Relaxed surfaces of Fe2CoSi (F-43m)

Miller indices refer to the conventional cell with roughly a = 5.6 Å. A slab's termination, or an adsorbate's site, needn't be the most stable one. Unless it was free, the lattice is the bulk crystal's, which may come from another functional.

A (110) slab with N added as an adsorbate (Co10Fe20NSi10, net moment 52.4 μB), relaxed in RPBE with the first 24 atoms held:
41
Lattice="3.993 5.6469 0 -3.993 5.6469 0 0 0 22.1259" pbc="T T F"
Si 0 0.039 5.822
Fe 0 2.81 5.79
Fe -1.996 4.298 5.779
Fe 1.996 4.298 5.779
Si 0 5.686 5.822
Fe 0 8.457 5.79
Co -1.996 7.023 5.896
Co 1.996 7.023 5.896
Fe 0 1.42 7.823
Si -1.996 2.822 7.802
Si 1.996 2.822 7.802
Co 0 4.218 7.801
Fe -1.996 5.627 7.827
Fe 1.996 5.627 7.827
Fe 0 7.067 7.823
Co 0 9.865 7.801
Fe 0 2.817 9.813
Fe -1.996 4.214 9.813
Fe 1.996 4.214 9.813
Si 0 5.633 9.813
Co -1.996 7.055 9.813
Co 1.996 7.055 9.813
Fe 0 8.464 9.813
Si 0 11.28 9.813
Fe 0.036 1.427 11.834
Si 1.997 2.829 11.777
Co 0.022 4.196 11.847
Fe -1.996 5.597 11.816
Fe 1.997 5.669 11.782
Fe -0.035 7.074 11.834
Si 1.997 8.459 11.8
Co -0.021 9.843 11.848
Co 1.997 7.114 13.707
Fe 1.997 4.363 13.774
Si 0.043 5.644 13.795
Si 3.95 5.644 13.795
Fe -1.996 4.164 13.86
Co -1.996 6.774 13.882
Fe 0.079 2.772 13.958
Fe -0.078 8.419 13.957
N -1.996 8.452 14.588
